Relaxed surfaces of Ti2CO (Fd-3m)

Miller indices refer to the conventional cell with roughly a = 8.6 Å. A slab's termination, or an adsorbate's site, needn't be the most stable one. Unless it was free, the lattice is the bulk crystal's, which may come from another functional.

A (100) slab (12 C, 12 O and 24 Ti atoms), relaxed in r2SCAN:
48
Lattice="6.0916 0 0 0 6.0916 0 0 0 25.5993" pbc="T T F"
C 1.523 1.504 7.334
C 1.523 4.588 7.334
O 4.569 1.481 7.417
O 4.569 4.61 7.417
Ti 0.075 3.046 7.536
Ti 2.971 3.046 7.536
Ti 0.122 0 7.553
Ti 2.923 0 7.553
Ti 1.523 1.625 9.541
Ti 1.523 4.466 9.541
O 0.014 0 9.559
O 3.032 0 9.559
Ti 4.569 1.62 9.624
C 3.05 3.046 9.568
C 6.087 3.046 9.568
Ti 4.569 4.471 9.624
Ti 3.133 3.046 11.644
Ti 6.004 3.046 11.644
O 1.523 1.525 11.73
C 4.569 1.523 11.726
O 1.523 4.566 11.73
C 4.569 4.569 11.726
Ti 3.138 0 11.792
Ti 6 0 11.792
Ti 4.569 1.431 13.807
Ti 4.569 4.661 13.807
C 0 0 13.873
C 3.046 0 13.873
O 0.002 3.046 13.869
O 3.043 3.046 13.869
Ti 1.523 1.436 13.955
Ti 1.523 4.656 13.955
Ti 0.097 0 15.976
Ti 2.948 0 15.976
C 1.523 1.518 16.031
O 4.569 1.537 16.041
C 1.523 4.573 16.031
O 4.569 4.555 16.041
Ti 0.102 3.046 16.058
Ti 2.944 3.046 16.058
Ti 4.569 1.645 18.046
Ti 4.569 4.446 18.046
Ti 1.523 1.598 18.063
Ti 1.523 4.494 18.063
O 3.087 0 18.182
O 6.05 0 18.182
C 3.065 3.046 18.266
C 6.073 3.046 18.266

A (511) slab (28 C, 28 O and 56 Ti atoms), relaxed in r2SCAN with the first 41 atoms held:
112
Lattice="6.0916 0 0 -3.0458 15.8265 0 0 0 25.9288" pbc="T T F"
Ti 4.569 4.503 11.043
Ti -0.092 12.292 11.143
Ti 3.138 12.292 11.143
Ti 1.523 4.467 11.168
C 0 5.862 11.495
C 3.046 5.862 11.495
C -1.523 13.775 11.495
O 1.523 13.775 11.495
Ti 4.569 7.256 11.821
Ti -0.092 15.258 11.846
Ti 3.138 15.258 11.846
Ti 1.523 7.22 11.947
C 1.523 0.879 12.324
O 4.569 0.879 12.324
O 0 8.793 12.324
O 3.046 8.793 12.324
Ti -1.523 10.365 12.701
Ti 0.092 2.327 12.801
Ti 2.953 2.327 12.801
Ti 1.523 10.329 12.826
C 1.523 3.81 13.153
O 4.569 3.81 13.153
C 0 11.723 13.153
C 3.046 11.723 13.153
Ti 0.092 5.293 13.504
Ti 2.953 5.293 13.504
Ti -1.523 13.118 13.479
Ti 1.523 13.082 13.605
C 1.523 6.741 13.982
O 4.569 6.741 13.982
O 0 14.654 13.982
O 3.046 14.654 13.982
Ti 1.523 0.4 14.358
Ti 4.569 0.364 14.484
Ti 0.092 8.189 14.459
Ti 2.953 8.189 14.459
C 0 1.759 14.811
C 3.046 1.759 14.811
O -1.523 9.672 14.811
C 1.523 9.672 14.811
Ti 1.523 3.153 15.137
C 1.523 15.169 7.446
O -1.523 15.295 7.495
O 0.049 7.306 7.571
O 2.997 7.306 7.571
Ti -0.047 0.56 7.853
Ti 3.093 0.56 7.853
Ti -1.523 8.47 7.93
Ti 1.523 8.535 7.961
C 4.569 2.141 8.181
C 0.022 10.031 8.176
C 3.024 10.031 8.176
O 1.523 2.182 8.284
Ti 1.523 11.295 8.698
Ti -1.523 11.355 8.72
Ti -0.104 3.498 8.75
Ti 3.15 3.498 8.75
C 4.569 4.947 8.918
O 1.523 4.923 9.036
O 0.042 12.846 9.065
O 3.004 12.846 9.065
Ti 1.523 14.385 9.193
Ti -0.092 6.367 9.375
Ti 3.138 6.367 9.375
Ti -1.523 14.455 9.385
C 4.569 7.893 9.846
C 0.016 15.804 9.814
C 3.03 15.804 9.814
O 1.523 7.989 9.865
Ti 4.569 1.353 10.23
Ti 1.523 1.366 10.295
Ti -0.116 9.407 10.262
Ti 3.161 9.407 10.262
O -0.025 2.929 10.674
O 3.07 2.929 10.674
O 1.523 10.832 10.653
C -1.523 10.859 10.688
Ti 4.569 3.127 15.209
Ti 0.088 11.143 15.165
Ti 2.958 11.143 15.165
O -0.009 4.703 15.61
O 3.055 4.703 15.61
O -1.523 12.623 15.63
C 1.523 12.598 15.618
Ti 1.523 6.288 16.032
Ti 4.569 6.26 16.091
Ti 0.111 14.078 16.067
Ti 2.935 14.078 16.067
O -1.523 15.487 16.438
C 0 7.654 16.488
C 3.046 7.654 16.488
C 1.523 15.576 16.497
Ti 1.523 9.099 16.834
Ti -0.066 1.28 16.856
Ti 3.111 1.28 16.856
Ti -1.523 9.011 16.974
O 1.523 2.701 17.271
O -0.045 10.583 17.262
O 3.091 10.583 17.262
C 4.569 2.655 17.373
Ti -0.1 4.122 17.536
Ti 3.146 4.122 17.536
Ti -1.523 12.129 17.564
Ti 1.523 12.092 17.587
O 1.523 5.519 18.109
C 4.569 5.507 18.164
C -0.018 13.452 18.164
C 3.063 13.452 18.164
Ti -1.523 14.814 18.313
Ti -0.032 6.884 18.374
Ti 3.078 6.884 18.374
Ti 1.523 14.82 18.407

A (511) slab (28 C, 28 O and 56 Ti atoms), relaxed in r2SCAN with the first 44 atoms held:
112
Lattice="6.0916 0 0 -3.0458 15.8265 0 0 0 27.1093" pbc="T T F"
Ti 4.569 7.256 11.344
Ti -0.092 15.258 11.369
Ti 3.138 15.258 11.369
Ti 1.523 7.22 11.47
C 1.523 0.879 11.846
O 4.569 0.879 11.846
O 0 8.793 11.846
O 3.046 8.793 11.846
Ti -1.523 10.365 12.223
Ti 0.092 2.327 12.324
Ti 2.953 2.327 12.324
Ti 1.523 10.329 12.349
C 1.523 3.81 12.675
O 4.569 3.81 12.675
C 0 11.723 12.675
C 3.046 11.723 12.675
Ti 0.092 5.293 13.027
Ti 2.953 5.293 13.027
Ti -1.523 13.118 13.002
Ti 1.523 13.082 13.128
C 1.523 6.741 13.504
O 4.569 6.741 13.504
O 0 14.654 13.504
O 3.046 14.654 13.504
Ti 1.523 0.4 13.881
Ti 4.569 0.364 14.007
Ti 0.092 8.189 13.982
Ti 2.953 8.189 13.982
C 0 1.759 14.333
C 3.046 1.759 14.333
O -1.523 9.672 14.333
C 1.523 9.672 14.333
Ti 1.523 3.153 14.66
Ti 0.092 11.155 14.685
Ti 2.953 11.155 14.685
Ti 4.569 3.117 14.786
O 0 4.689 15.162
O 3.046 4.689 15.162
O -1.523 12.603 15.162
C 1.523 12.603 15.162
Ti 1.523 6.262 15.539
Ti 0.092 14.05 15.64
Ti 2.953 14.05 15.64
Ti 4.569 6.226 15.665
Ti -0.023 0.765 7.492
Ti 3.069 0.765 7.492
C 4.569 2.155 7.665
O 1.523 2.138 7.755
Ti -0.114 3.532 8.298
Ti 3.16 3.532 8.298
O 1.523 4.985 8.538
C 4.569 5.035 8.473
O 0.055 13.096 8.74
O 2.991 13.096 8.74
Ti 1.523 14.354 8.895
Ti -1.523 14.243 8.992
Ti -0.075 6.429 9.065
Ti 3.12 6.429 9.065
C -1.523 7.944 9.282
C 0.006 0.009 9.356
C 3.04 0.009 9.356
O 1.523 7.93 9.37
Ti 1.523 1.369 9.831
Ti 4.569 1.41 9.756
Ti -0.108 9.334 9.899
Ti 3.154 9.334 9.899
C -1.523 10.786 10.095
O -0.003 2.954 10.221
O 3.049 2.954 10.221
O 1.523 10.73 10.203
Ti 4.569 4.522 10.622
Ti -0.085 12.205 10.558
Ti 3.13 12.205 10.558
Ti 1.523 4.496 10.695
C 0.002 5.873 11.026
C 3.044 5.873 11.026
C -1.523 13.747 11.003
O 1.523 13.849 11.06
C -0.016 7.647 16.013
C 3.062 7.647 16.013
O -1.523 15.516 15.997
C 1.523 15.523 15.988
Ti -0.097 1.168 16.344
Ti 3.143 1.168 16.344
Ti 1.523 9.036 16.409
Ti -1.523 9.093 16.61
O -0.037 10.62 16.748
O 3.083 10.62 16.748
O 1.523 2.601 16.803
C 4.569 2.619 16.798
Ti -0.102 4.081 17.225
Ti 3.148 4.081 17.225
Ti 1.523 12.115 17.15
Ti -1.523 12.164 17.154
O 1.523 5.461 17.593
C 4.569 5.579 17.674
C -0.016 13.452 17.744
C 3.062 13.452 17.744
Ti -1.523 14.851 17.909
Ti 1.523 14.89 17.934
Ti -0.049 7.184 18.077
Ti 3.095 7.184 18.077
O 1.523 8.287 18.302
C -1.523 8.41 18.405
O 0.038 0.556 18.47
O 3.008 0.556 18.47
Ti 1.523 2.126 18.737
Ti 4.569 2.087 18.753
C 0.015 3.443 19.329
C 3.031 3.443 19.329
Ti 1.523 4.797 19.459
Ti 4.569 4.817 19.56

A (311) slab (16 C, 16 O and 32 Ti atoms), relaxed in r2SCAN with the first 25 atoms held:
64
Lattice="6.0916 0 0 -3.0458 10.1018 0 0 0 25.6802" pbc="T T F"
Ti -0.092 9.211 11.128
Ti 3.138 9.211 11.128
Ti 4.569 4.244 11.167
Ti 1.523 4.188 11.286
C 1.523 0.459 11.836
O 4.569 0.459 11.836
C 0 5.51 11.836
C 3.046 5.51 11.836
Ti -1.523 6.832 12.387
Ti 0.092 1.809 12.545
Ti 2.953 1.809 12.545
Ti 1.523 6.776 12.506
C 1.523 3.214 13.135
O 4.569 3.214 13.135
O 0 8.265 13.135
O 3.046 8.265 13.135
Ti 0.092 4.62 13.725
Ti 2.953 4.62 13.725
Ti -1.523 9.754 13.765
Ti 1.523 9.698 13.883
C 0 0.918 14.434
C 3.046 0.918 14.434
O -1.523 5.969 14.434
C 1.523 5.969 14.434
Ti 1.523 2.24 14.985
Ti -0.007 1.052 7.489
Ti 3.053 1.052 7.489
C 4.569 2.373 7.889
O 1.523 2.347 7.963
Ti -0.108 3.643 8.731
Ti 3.154 3.643 8.731
Ti -1.523 8.76 8.66
Ti 1.523 8.801 8.718
C -1.523 5.076 9.136
O 1.523 5.004 9.245
C -0.003 10.079 9.222
C 3.048 10.079 9.222
Ti 4.569 1.326 9.833
Ti 1.523 1.271 9.915
Ti -0.056 6.331 9.898
Ti 3.102 6.331 9.898
O -0.007 2.757 10.55
O 3.053 2.757 10.55
C -1.523 7.786 10.498
O 1.523 7.844 10.563
Ti 0.102 7.312 15.065
Ti 2.944 7.312 15.065
Ti 4.569 2.254 15.219
O -0.04 3.741 15.637
O 3.086 3.741 15.637
O -1.523 8.622 15.645
C 1.523 8.762 15.723
Ti 1.523 5.143 16.283
Ti -1.523 5.186 16.292
Ti 3.112 0.156 16.551
Ti 6.025 0.156 16.551
O 1.523 1.226 16.791
C 4.569 1.364 16.919
C -0.022 6.357 17.02
C 3.068 6.357 17.02
Ti -1.523 7.783 17.454
Ti 1.523 7.849 17.501
O -0.046 8.96 18.04
O 3.092 8.96 18.04

A (211) slab (24 C, 24 O and 48 Ti atoms), relaxed in r2SCAN with the first 40 atoms held:
96
Lattice="6.0916 0 0 0 14.9214 0 0 0 27.0095" pbc="T T F"
Ti 4.569 1.206 11.64
Ti 1.523 1.13 11.746
O 1.523 4.974 11.746
C 4.569 4.974 11.746
Ti 1.523 8.817 11.746
C 1.523 12.434 11.746
O 4.569 12.434 11.746
Ti 4.569 8.742 11.853
O 0 2.487 12.626
O 3.046 2.487 12.626
C 0 9.948 12.626
C 3.046 9.948 12.626
Ti 0.092 13.716 12.572
Ti 2.953 13.716 12.572
Ti 3.138 6.18 12.679
Ti 5.999 6.18 12.679
Ti 1.523 11.153 13.398
C 1.523 0 13.505
O 4.569 0 13.505
Ti 4.569 3.844 13.505
O 1.523 7.461 13.505
C 4.569 7.461 13.505
Ti 4.569 11.078 13.505
Ti 1.523 3.768 13.612
Ti 3.138 8.742 14.331
Ti 5.999 8.742 14.331
Ti 0.092 1.206 14.437
Ti 2.953 1.206 14.437
C 0 4.974 14.384
C 3.046 4.974 14.384
O 0 12.434 14.384
O 3.046 12.434 14.384
Ti 4.569 6.18 15.157
C 1.523 2.487 15.263
O 4.569 2.487 15.263
Ti 1.523 6.104 15.263
O 1.523 9.948 15.263
C 4.569 9.948 15.263
Ti 1.523 13.791 15.263
Ti 4.569 13.716 15.37
O 2.975 2.546 7.611
Ti 0.031 6.292 7.552
Ti 3.021 6.336 7.559
Ti 1.604 3.812 8.189
C 1.526 7.551 8.201
Ti 4.495 3.702 8.252
O 4.58 7.504 8.258
Ti 3.128 1.29 9.102
C 6.085 4.95 9.055
C 3.053 4.973 9.094
Ti 0.014 1.314 9.283
Ti 0.109 8.647 9.252
Ti 2.95 8.65 9.25
O 6.008 12.544 9.354
Ti 1.508 6.154 9.912
C 1.554 9.967 9.904
C 4.578 2.489 9.975
Ti 4.578 6.103 9.982
O 4.567 9.883 9.982
Ti 1.448 13.635 10.035
Ti 4.643 13.712 10.021
O 1.523 2.504 10.057
Ti 3.123 3.756 10.817
Ti 6.017 3.797 10.795
Ti 0.118 11.129 10.788
C 3.041 14.902 10.824
O 0.014 7.449 10.881
O 3.037 7.456 10.878
Ti 3.009 11.09 10.903
C 0.003 14.917 10.852
O 3.009 7.55 16.032
Ti 3.049 3.889 16.133
O 0.026 7.545 16.054
Ti 3.143 11.183 16.113
C 3.051 0.017 16.17
C 6.089 0.006 16.158
Ti 5.981 11.165 16.153
Ti 0.102 3.851 16.355
O 4.592 4.879 16.75
C 1.588 4.968 16.836
Ti 1.465 8.83 16.939
Ti 4.573 8.795 16.93
O 1.506 12.344 16.928
Ti 1.446 1.192 17.048
C 4.55 12.46 17.038
Ti 4.655 1.196 17.101
O 0.003 2.397 17.641
C 3.009 9.873 17.851
C 6.085 9.884 17.943
Ti 6.045 13.802 17.927
Ti 3.16 13.813 18.094
Ti 1.604 11.153 18.52
O 1.516 14.772 18.517
Ti 4.463 11.166 18.601
C 4.614 14.898 18.639
O 2.952 12.184 19.397
